Relaxed structures: FeSn2 with Ag on 4 of 8 Fe sites and In on 8 of 16 Sn sites

The cell and atoms relaxed within their starting symmetry. The learned potential PET-MAD chose the sites of any additives.

The crystal (Ag4Fe4In8Sn8), relaxed in r2SCAN:
{"group": "I422", "cell": {"a": 9.606, "c": 10.893}, "sites": [["Ag", "2a", 0, 0, 0], ["Ag", "2b", 0, 0, 0.5], ["Ag", "4e", 0, 0, 0.2513], ["Fe", "4c", 0, 0.5, 0], ["Fe", "4d", 0, 0.5, 0.25], ["In", "16k", 0.0916, 0.2617, 0.1242], ["Sn", "16k", 0.0935, 0.2709, 0.626]]}
